Relaxed structures from a DFT study of B on Si's site next to interstitial Si in Si (Fd-3m)

They can include metastable forms, forms that only their symmetry keeps from distorting, and reference structures, such as a clean host or a free molecule. Many lattices were held, and may come from another functional. Learned potentials proposed many of the starting structures, and made any amorphous part.

A supercell with the defect (1 B and 216 Si atoms, net moment 1 μB), relaxed in HSE06:
217
Lattice="16.3327 0 0 0 0 16.3327 0 -16.3327 0" pbc="T T T"
Si 11.628 -15.638 0.638
Si 6.13 -15.651 0.68
Si 0.736 -15.594 0.743
Si 3.431 -12.912 0.699
Si 8.858 -12.932 0.679
Si 14.294 -12.911 0.701
Si 0.691 -10.187 0.696
Si 6.137 -10.201 0.685
Si 11.574 -10.211 0.679
Si 3.406 -7.474 0.683
Si 8.853 -7.481 0.677
Si 14.294 -7.481 0.678
Si 0.68 -4.751 0.676
Si 6.126 -4.758 0.674
Si 11.578 -4.751 0.675
Si 3.398 -2.04 0.676
Si 8.858 -2.035 0.671
Si 14.282 -1.985 0.666
Si 10.24 -14.294 2.012
Si 7.496 -11.569 2.042
Si 4.766 -8.842 2.042
Si 10.21 -8.848 2.036
Si 15.654 -8.834 2.049
Si 2.039 -6.115 2.04
Si 7.483 -6.124 2.034
Si 12.934 -6.118 2.036
Si 4.761 -3.399 2.034
Si 10.209 -3.398 2.037
Si 15.654 -3.37 2.017
Si 7.494 -0.679 2.036
Si 4.78 -14.288 2.051
Si 15.658 -14.259 2.068
Si 2.048 -11.56 2.05
Si 12.932 -11.56 2.05
Si 2.065 -0.681 2.064
Si 12.919 -0.672 2.052
Si 3.418 -15.644 3.417
Si 8.864 -15.648 3.384
Si 14.296 -15.647 3.405
Si 0.692 -12.913 3.426
Si 6.137 -12.926 3.411
Si 11.573 -12.93 3.399
Si 3.408 -10.202 3.41
Si 8.852 -10.207 3.403
Si 14.297 -10.208 3.401
Si 0.684 -7.476 3.405
Si 6.126 -7.484 3.403
Si 11.572 -7.487 3.393
Si 3.404 -4.759 3.399
Si 8.845 -4.765 3.392
Si 14.294 -4.745 3.385
Si 0.682 -2.035 3.404
Si 6.125 -2.039 3.394
Si 11.563 -2.039 3.406
Si 12.929 -8.858 4.75
Si 2.048 -14.288 4.775
Si 7.498 -14.294 4.761
Si 12.931 -14.29 4.764
Si 4.766 -11.569 4.77
Si 10.209 -11.574 4.762
Si 15.653 -11.56 4.777
Si 2.04 -8.843 4.768
Si 7.485 -8.849 4.762
Si 4.761 -6.124 4.761
Si 10.204 -6.13 4.752
Si 15.651 -6.116 4.755
Si 2.042 -3.401 4.761
Si 7.478 -3.406 4.751
Si 12.928 -3.403 4.757
Si 4.771 -0.681 4.767
Si 10.201 -0.679 4.762
Si 15.653 -0.677 4.766
Si 0.681 -15.652 6.129
Si 11.565 -15.652 6.12
Si 6.121 -15.649 6.125
Si 3.405 -12.928 6.138
Si 8.85 -12.932 6.127
Si 14.292 -12.932 6.128
Si 0.684 -10.205 6.135
Si 6.125 -10.208 6.127
Si 11.57 -10.213 6.122
Si 3.402 -7.485 6.127
Si 8.846 -7.489 6.122
Si 14.294 -7.509 6.101
Si 0.681 -4.763 6.121
Si 6.121 -4.765 6.122
Si 11.565 -4.772 6.109
Si 3.401 -2.039 6.125
Si 8.831 -2.043 6.111
Si 14.289 -2.043 6.12
Si 12.919 -6.167 7.442
Si 4.754 -14.298 7.502
Si 10.21 -14.294 7.488
Si 15.652 -14.293 7.49
Si 2.037 -11.572 7.497
Si 7.481 -11.577 7.487
Si 12.931 -11.571 7.489
Si 10.203 -8.857 7.481
Si 15.649 -8.855 7.496
Si 4.76 -8.85 7.487
Si 2.038 -6.125 7.486
Si 7.48 -6.13 7.481
Si 4.758 -3.405 7.485
Si 10.189 -3.414 7.461
Si 15.647 -3.409 7.477
Si 2.039 -0.681 7.49
Si 7.471 -0.686 7.477
Si 12.92 -0.687 7.476
Si 8.831 -15.658 8.829
Si 14.284 -15.661 8.837
Si 8.842 -10.216 8.845
Si 0.681 -7.49 8.85
Si 6.12 -7.489 8.846
Si 11.564 -7.5 8.838
Si 3.396 -4.764 8.849
Si 8.838 -4.769 8.841
Si 14.292 -4.829 8.78
Si 11.548 -2.059 8.813
Si 0.675 -2.046 8.842
Si 6.113 -2.041 8.849
Si 3.377 -15.65 8.871
Si 0.675 -12.935 8.86
Si 6.123 -12.936 8.853
Si 11.574 -12.93 8.853
Si 3.403 -10.212 8.852
Si 14.292 -10.224 8.865
Si 12.877 -3.519 10.09
Si 1.993 -14.301 10.246
Si 7.488 -14.297 10.21
Si 12.941 -14.294 10.209
Si 4.757 -11.58 10.214
Si 10.207 -11.571 10.21
Si 15.65 -11.594 10.241
Si 2.041 -8.851 10.211
Si 7.475 -8.859 10.205
Si 12.927 -8.851 10.208
Si 4.759 -6.126 10.207
Si 10.188 -6.148 10.198
Si 15.647 -6.131 10.204
Si 2.036 -3.4 10.211
Si 7.476 -3.407 10.204
Si 4.752 -0.679 10.215
Si 10.185 -0.697 10.177
Si 15.621 -0.704 10.201
Si 14.227 -2.185 11.423
Si 11.528 -15.643 11.513
Si 6.122 -15.654 11.571
Si 3.39 -12.94 11.572
Si 8.855 -12.938 11.572
Si 14.271 -12.943 11.623
Si 0.679 -10.209 11.577
Si 6.121 -10.217 11.572
Si 11.559 -10.202 11.57
Si 3.401 -7.486 11.572
Si 8.829 -7.498 11.567
Si 14.289 -7.49 11.568
Si 0.674 -4.765 11.568
Si 6.113 -4.762 11.57
Si 11.549 -4.795 11.552
Si 3.389 -2.034 11.579
Si 8.839 -2.047 11.563
Si 0.577 -15.661 11.653
Si 12.779 -0.862 12.722
Si 4.763 -14.291 12.932
Si 10.223 -14.294 12.939
Si 2.056 -11.554 12.934
Si 7.492 -11.575 12.93
Si 12.913 -11.555 12.939
Si 4.768 -8.846 12.932
Si 10.2 -8.846 12.931
Si 15.652 -8.845 12.934
Si 2.04 -6.12 12.931
Si 7.474 -6.129 12.925
Si 12.923 -6.132 12.924
Si 4.753 -3.397 12.932
Si 10.195 -3.422 12.914
Si 15.624 -3.402 12.911
Si 2.022 -0.672 12.944
Si 7.485 -0.682 12.928
Si 15.601 -14.221 13.118
Si 15.007 -0.318 13.278
Si 3.409 -15.654 14.293
Si 8.852 -15.655 14.287
Si 11.628 -12.974 14.302
Si 6.128 -12.932 14.292
Si 3.412 -10.199 14.3
Si 8.865 -10.228 14.294
Si 14.295 -10.207 14.296
Si 0.681 -7.482 14.293
Si 6.125 -7.487 14.293
Si 11.567 -7.489 14.29
Si 8.838 -4.774 14.283
Si 14.287 -4.77 14.282
Si 3.384 -4.745 14.295
Si 11.545 -2.076 14.288
Si 0.588 -1.964 14.293
Si 6.123 -2.041 14.29
Si 0.73 -12.881 14.355
B 14.581 -15.301 14.659
Si 13.084 -14.334 15.61
Si 10.241 -11.6 15.648
Si 7.501 -8.851 15.649
Si 4.758 -6.113 15.647
Si 10.213 -6.118 15.648
Si 2.006 -3.371 15.646
Si 7.491 -3.399 15.646
Si 12.947 -3.391 15.644
Si 10.228 -0.668 15.646
Si 2.084 -14.276 15.674
Si 7.493 -14.292 15.651
Si 4.78 -11.559 15.655
Si 15.657 -11.545 15.685
Si 2.048 -8.836 15.656
Si 12.932 -8.845 15.653
Si 15.654 -6.118 15.65
Si 4.766 -0.68 15.655
Si 15.618 -0.496 15.722
